Relaxed crystal structures

Mg2Ta2O5 (P-3m1), relaxed in r2SCAN:
{"group": "P-3m1", "cell": {"a": 2.946, "c": 12.877}, "sites": [["Mg", "2d", "1/3", "2/3", 0.0948], ["Ta", "2c", 0, 0, 0.3038], ["O", "1a", 0, 0, 0], ["O", "2d", "1/3", "2/3", 0.6065], ["O", "2d", "1/3", "2/3", 0.8137]]}

Mg2Ta2O5 (Im-3m), relaxed in r2SCAN:
{"group": "Im-3m", "cell": {"a": 8.367}, "sites": [["Ta", "12e", 0.2337, 0, 0], ["Mg", "12d", 0.25, 0, 0.5], ["O", "24h", 0, 0.2483, 0.2483], ["O", "6b", 0, 0.5, 0.5]]}

Mg2Ta2O5 (P-1), relaxed in r2SCAN:
{"group": "P-1", "cell": {"a": 6.813, "b": 6.808, "c": 9.43, "alpha": 100.22, "beta": 105.99, "gamma": 95.59}, "sites": [["Ta", "2i", 0.3018, 0.0561, 0.0727], ["Ta", "2i", -0.005, 0.1389, 0.2031], ["Ta", "2i", -0.0003, 0.2606, 0.9388], ["Ta", "2i", 0.3564, 0.3624, 0.5093], ["Mg", "2i", 0.6727, 0.0984, 0.6221], ["Mg", "2i", 0.3407, 0.1729, 0.7679], ["Mg", "2i", 0.65, 0.3928, 0.0863], ["Mg", "2i", -0.0081, 0.4057, 0.6264], ["O", "2i", 0.3152, 0.1823, 0.2936], ["O", "2i", 0.3379, 0.9084, 0.8642], ["O", "2i", 0.3341, 0.3252, -0.0126], ["O", "2i", 0.3277, 0.7833, 0.1367], ["O", "2i", -0.0312, 0.4291, 0.1389], ["O", "2i", -0.002, 0.8618, 0.2786], ["O", "2i", 0.0347, 0.3171, 0.4217], ["O", "2i", 0.3678, 0.0864, 0.5698], ["O", "2i", 0.6787, 0.3725, 0.572], ["O", "2i", 0.3171, 0.449, 0.7061]]}

Mg2Ta2O5 (P-1), relaxed in r2SCAN:
{"group": "P-1", "cell": {"a": 5.215, "b": 7.956, "c": 10.872, "alpha": 96.26, "beta": 75.42, "gamma": 71.3}, "sites": [["Ta", "2i", 0.1345, 0.1475, 0.8852], ["Ta", "2i", 0.6108, 0.1539, 0.0231], ["Ta", "2i", 0.002, 0.1492, 0.1484], ["Ta", "2i", 0.1077, 0.8209, 0.555], ["Mg", "2i", 0.4524, 0.4988, 0.6421], ["Mg", "2i", 0.6915, 0.8316, 0.4002], ["Mg", "2i", 0.8613, 0.4928, 0.7705], ["Mg", "2i", 0.3034, 0.4789, 0.9195], ["O", "2i", 0.7196, 0.3436, 0.9138], ["O", "2i", 0.5766, 0.001, 0.8538], ["O", "2i", 0.1455, 0.3388, 0.046], ["O", "2i", 0.1345, -0.0077, 0.7099], ["O", "2i", 0.5696, 0.3521, 0.1868], ["O", "2i", 0.2552, 0.3388, 0.7636], ["O", "2i", -0.0219, 0.3272, 0.3223], ["O", "2i", 0.1179, 0.6706, 0.3982], ["O", "2i", 0.5087, 0.6791, 0.513], ["O", "2i", 0.2584, 0.0019, 0.4561]]}

Mg4HfTa3O10 (P-1), no spin, relaxed in r2SCAN:
{"group": "P-1", "cell": {"a": 5.264, "b": 8.015, "c": 11.076, "alpha": 95.2, "beta": 74.35, "gamma": 70.65}, "sites": [["Ta", "2i", 0.1397, 0.1489, 0.8827], ["Ta", "2i", 0.6164, 0.1603, 0.0243], ["Ta", "2i", -0.0034, 0.148, 0.152], ["Hf", "2i", 0.1088, 0.8152, 0.5448], ["Mg", "2i", 0.4593, 0.5064, 0.6374], ["Mg", "2i", 0.6882, 0.8279, 0.4038], ["Mg", "2i", 0.8728, 0.4958, 0.7626], ["Mg", "2i", 0.3072, 0.4747, 0.9165], ["O", "2i", 0.7244, 0.3431, 0.9175], ["O", "2i", 0.5721, 0.0026, 0.8698], ["O", "2i", 0.1533, 0.3291, 0.0425], ["O", "2i", 0.1415, -0.0011, 0.723], ["O", "2i", 0.576, 0.346, 0.1826], ["O", "2i", 0.2548, 0.3371, 0.7689], ["O", "2i", -0.0282, 0.3246, 0.3121], ["O", "2i", 0.1252, 0.6615, 0.3875], ["O", "2i", 0.5244, 0.6687, 0.508], ["O", "2i", 0.2685, 0.0005, 0.4593]]}

Mg2Ta2O5 (P-3), relaxed in r2SCAN:
{"group": "P-3", "cell": {"a": 5.128, "c": 26.458}, "sites": [["Mg", "2d", "1/3", "2/3", 0.0085], ["Mg", "2d", "2/3", "1/3", 0.1011], ["Mg", "2d", "1/3", "2/3", 0.1647], ["Mg", "2d", "2/3", "1/3", 0.2545], ["Mg", "2d", "1/3", "2/3", 0.2755], ["Mg", "2d", "2/3", "1/3", 0.3563], ["Ta", "2c", 0, 0, 0.0761], ["Ta", "2c", 0, 0, 0.1901], ["Ta", "2c", 0, 0, 0.3481], ["Ta", "6g", 0.333, -0.0072, 0.4535], ["O", "6g", 0.3472, 0.3189, 0.0451], ["O", "6g", 0.2895, 0.0005, 0.133], ["O", "6g", 0.3194, 0.3487, 0.2206], ["O", "6g", 0.6913, 0.6638, 0.311], ["O", "6g", 0.6824, 0.0118, 0.3993]]}

Mg2Ta2O5 (R-3), no spin, relaxed in r2SCAN:
{"group": "R-3", "cell": {"a": 5.128, "c": 79.425}, "sites": [["Mg", "6c", 0, 0, 0.0478], ["Mg", "6c", 0, 0, 0.0818], ["Mg", "6c", 0, 0, 0.133], ["Mg", "6c", 0, 0, 0.1695], ["Mg", "6c", 0, 0, 0.2215], ["Mg", "6c", 0, 0, 0.2584], ["Ta", "6c", 0, 0, 0.3842], ["Ta", "6c", 0, 0, 0.4367], ["Ta", "6c", 0, 0, 0.4747], ["Ta", "18f", 0.0015, 0.3264, 0.6821], ["O", "18f", 0.0005, 0.711, 0.5443], ["O", "18f", 0.0037, 0.361, 0.7298], ["O", "18f", 0.0079, 0.3536, 0.2997], ["O", "18f", 0.014, 0.3181, 0.2402], ["O", "18f", 0.0139, 0.6522, 0.8183]]}

Mg2Ta2O5 (P-1), relaxed in r2SCAN:
{"group": "P-1", "cell": {"a": 5.133, "b": 5.133, "c": 26.503, "alpha": 91.85, "beta": 86.29, "gamma": 119.97}, "sites": [["Mg", "2i", 0.3305, 0.6667, 0.0086], ["Mg", "2i", 0.6324, 0.3334, 0.1021], ["Mg", "2i", 0.2766, 0.6667, 0.1696], ["Mg", "2i", 0.549, -0.0169, 0.3506], ["Mg", "2i", 0.8997, 0.6834, 0.3506], ["Mg", "2i", 0.1995, 0.3338, 0.3506], ["Ta", "2i", 0.9748, 0, 0.0754], ["Ta", "2i", 0.9371, 0.0001, 0.188], ["Ta", "2i", 0.5784, 0.3334, 0.264], ["Ta", "2i", 0.1828, 0.0012, 0.4533], ["Ta", "2i", 0.8476, 0.3336, 0.4533], ["Ta", "2i", 0.5152, 0.666, 0.4534], ["O", "2i", 0.3326, 0.318, 0.0449], ["O", "2i", 0.6669, 0.0297, 0.0449], ["O", "2i", 0.9553, 0.6523, 0.0449], ["O", "2i", 0.2411, -0.0084, 0.1328], ["O", "2i", 0.9639, 0.2939, 0.1328], ["O", "2i", 0.6618, 0.7146, 0.1328], ["O", "2i", 0.2713, 0.3329, 0.2181], ["O", "2i", 0.5941, 0.0114, 0.2181], ["O", "2i", 0.9156, 0.6557, 0.2181], ["O", "2i", 0.5643, 0.6377, 0.309], ["O", "2i", 0.259, 0.0302, 0.309], ["O", "2i", 0.8665, 0.3323, 0.309], ["O", "2i", 0.8674, 0, 0.3964], ["O", "2i", 0.2007, 0.6667, 0.3964], ["O", "2i", 0.533, 0.3333, 0.3994]]}

Mg2Ta2O5 (C2/m), relaxed in r2SCAN:
{"group": "C2/m", "cell": {"a": 10.08, "b": 5.848, "c": 13.189, "beta": 96.91}, "sites": [["Mg", "4i", 0.1859, 0, 0.0782], ["Mg", "4i", 0.2524, 0, 0.4997], ["Mg", "8j", 0.0735, 0.2609, 0.9202], ["Ta", "4i", 0.0429, 0, 0.303], ["Ta", "4i", 0.4567, 0, 0.701], ["Ta", "8j", 0.2073, 0.2482, 0.7066], ["O", "2a", 0, 0, 0], ["O", "2b", 0, 0.5, 0], ["O", "4e", 0.25, 0.25, 0], ["O", "4i", 0.116, 0, 0.6052], ["O", "4i", 0.1305, 0, 0.8032], ["O", "4i", 0.3615, 0, 0.1903], ["O", "4i", 0.3858, 0, 0.3928], ["O", "8j", 0.1057, 0.24, 0.1988], ["O", "8j", 0.1519, 0.2516, 0.4023]]}

Mg2Ta2O5 (P-1), relaxed in r2SCAN:
{"group": "P-1", "cell": {"a": 6.674, "b": 7.925, "c": 9.029, "alpha": 102, "beta": 102.03, "gamma": 113.72}, "sites": [["Ta", "2i", 0.0582, 0.1963, 0.8943], ["Ta", "2i", 0.0681, 0.1918, 0.1973], ["Ta", "2i", 0.3225, 0.0605, 0.0609], ["Ta", "2i", 0.7731, 0.3504, 0.6846], ["Mg", "2i", 0.6371, 0.946, 0.2853], ["Mg", "2i", 0.2338, 0.6392, 0.6474], ["Mg", "2i", 0.5158, 0.5073, 0.162], ["Mg", "2i", 0.0952, 0.2138, 0.5422], ["O", "2i", 0.0249, 0.0059, 0.6668], ["O", "2i", 0.1596, 0.4335, 0.1123], ["O", "2i", 0.7131, 0.1518, 0.7994], ["O", "2i", 0.4118, 0.284, 0.9495], ["O", "2i", 0.5679, 0.7067, 0.7352], ["O", "2i", 0.2991, 0.8699, 0.8428], ["O", "2i", 0.1263, 0.4096, 0.7471], ["O", "2i", 0.8716, 0.5682, 0.5855], ["O", "2i", 0.5524, 0.7151, 0.3625], ["O", "2i", 0.2507, 0.8198, 0.5142]]}

Mg2Ta2O5 (P-1), relaxed in r2SCAN:
{"group": "P-1", "cell": {"a": 5.163, "b": 5.197, "c": 26.587, "alpha": 91.04, "beta": 86.28, "gamma": 121.06}, "sites": [["Mg", "2i", 0.33, 0.6641, 0.0085], ["Mg", "2i", 0.6326, 0.3218, 0.101], ["Mg", "2i", 0.2698, 0.6497, 0.1621], ["Mg", "2i", 0.5607, 0.2942, 0.2581], ["Mg", "2i", 0.2396, 0.6232, 0.269], ["Mg", "2i", 0.557, 0.0065, 0.3527], ["Ta", "2i", 0.9694, -0.0095, 0.0755], ["Ta", "2i", 0.9279, -0.0282, 0.1895], ["Ta", "2i", 0.8745, 0.6817, 0.353], ["Ta", "2i", 0.1794, 0.0024, 0.4537], ["Ta", "2i", 0.8499, 0.3274, 0.4542], ["Ta", "2i", 0.5039, 0.6565, 0.4535], ["O", "2i", 0.3309, 0.3133, 0.0446], ["O", "2i", 0.6649, 0.023, 0.0449], ["O", "2i", 0.9555, 0.6486, 0.0451], ["O", "2i", 0.2387, -0.0138, 0.1323], ["O", "2i", 0.9511, 0.2693, 0.1323], ["O", "2i", 0.6579, 0.6921, 0.1321], ["O", "2i", 0.2371, 0.3151, 0.2212], ["O", "2i", 0.5698, 0.9451, 0.2191], ["O", "2i", 0.9399, 0.6487, 0.2182], ["O", "2i", 0.576, 0.6726, 0.3134], ["O", "2i", 0.2312, 0.9563, 0.3109], ["O", "2i", 0.8577, 0.3597, 0.3115], ["O", "2i", 0.8571, 1.0032, 0.3997], ["O", "2i", 0.1994, 0.6839, 0.4012], ["O", "2i", 0.544, 0.3331, 0.4012]]}

Mg2Ta2O5 (P-1), no spin, relaxed in r2SCAN:
{"group": "P-1", "cell": {"a": 5.176, "b": 5.199, "c": 26.835, "alpha": 87.72, "beta": 94.37, "gamma": 121.73}, "sites": [["Mg", "2i", 0.3361, 0.6638, 0.0083], ["Mg", "2i", 0.7137, 0.331, 0.1002], ["Mg", "2i", 0.3981, 0.6678, 0.1611], ["Mg", "2i", 0.7632, 0.3177, 0.2561], ["Mg", "2i", 0.4521, 0.6495, 0.2673], ["Mg", "2i", 0.8362, 0.0454, 0.3511], ["Ta", "2i", 0.0276, -0.0021, 0.075], ["Ta", "2i", 0.0771, -0.0112, 0.1881], ["Ta", "2i", 0.1516, 0.7228, 0.3494], ["Ta", "2i", 0.8796, 0.0563, 0.4558], ["Ta", "2i", 0.2134, 0.7264, 0.4568], ["Ta", "2i", 0.5409, 0.3949, 0.453], ["O", "2i", 0.3668, 0.3184, 0.0441], ["O", "2i", 0.7002, 0.0271, 0.0446], ["O", "2i", 0.9916, 0.6532, 0.0448], ["O", "2i", 0.3423, -0.0006, 0.1314], ["O", "2i", 0.056, 0.2823, 0.1314], ["O", "2i", 0.7599, 0.7025, 0.1312], ["O", "2i", 0.412, 0.337, 0.2198], ["O", "2i", 0.7423, 0.9661, 0.2173], ["O", "2i", 0.1111, 0.6697, 0.2167], ["O", "2i", 0.818, 0.7058, 0.3118], ["O", "2i", 0.481, 0.992, 0.3086], ["O", "2i", 0.1014, 0.3917, 0.3094], ["O", "2i", 0.1688, 1.0355, 0.399], ["O", "2i", 0.511, 0.7409, 0.4012], ["O", "2i", 0.878, 0.3885, 0.4011]]}

Mg2Ta2O5 (R-3), relaxed in r2SCAN:
{"group": "R-3", "cell": {"a": 5.128, "c": 79.425}, "sites": [["Mg", "6c", 0, 0, 0.0478], ["Mg", "6c", 0, 0, 0.0818], ["Mg", "6c", 0, 0, 0.133], ["Mg", "6c", 0, 0, 0.1695], ["Mg", "6c", 0, 0, 0.2215], ["Mg", "6c", 0, 0, 0.2584], ["Ta", "6c", 0, 0, 0.3842], ["Ta", "6c", 0, 0, 0.4367], ["Ta", "6c", 0, 0, 0.4747], ["Ta", "18f", 0.0015, 0.3263, 0.6821], ["O", "18f", 0.0005, 0.711, 0.5443], ["O", "18f", 0.0037, 0.361, 0.7298], ["O", "18f", 0.0079, 0.3536, 0.2997], ["O", "18f", 0.014, 0.3181, 0.2402], ["O", "18f", 0.0139, 0.6522, 0.8183]]}

Mg2Ta2O5 (C2/m), relaxed in r2SCAN:
{"group": "C2/m", "cell": {"a": 20.846, "b": 3.08, "c": 15.183, "beta": 125.39}, "sites": [["Mg", "4i", 0.0163, 0, 0.2564], ["Mg", "4i", 0.0543, 0, 0.1243], ["Mg", "4i", 0.2445, 0, 0.246], ["Mg", "4i", 0.4382, 0, 0.3579], ["Ta", "4i", 0.1221, 0, 0.4889], ["Ta", "4i", 0.2099, 0, 0.9002], ["Ta", "4i", 0.295, 0, 0.6008], ["Ta", "4i", 0.3825, 0, 0.0274], ["O", "4i", 0.0039, 0, 0.6333], ["O", "4i", 0.0748, 0, 0.0165], ["O", "4i", 0.1001, 0, 0.866], ["O", "4i", 0.1551, 0, 0.2789], ["O", "4i", 0.2183, 0, 0.6454], ["O", "4i", 0.2955, 0, 0.8679], ["O", "4i", 0.3316, 0, 0.2143], ["O", "4i", 0.4023, 0, 0.626], ["O", "4i", 0.4083, 0, 0.4569], ["O", "4i", 0.4906, 0, 0.8436]]}
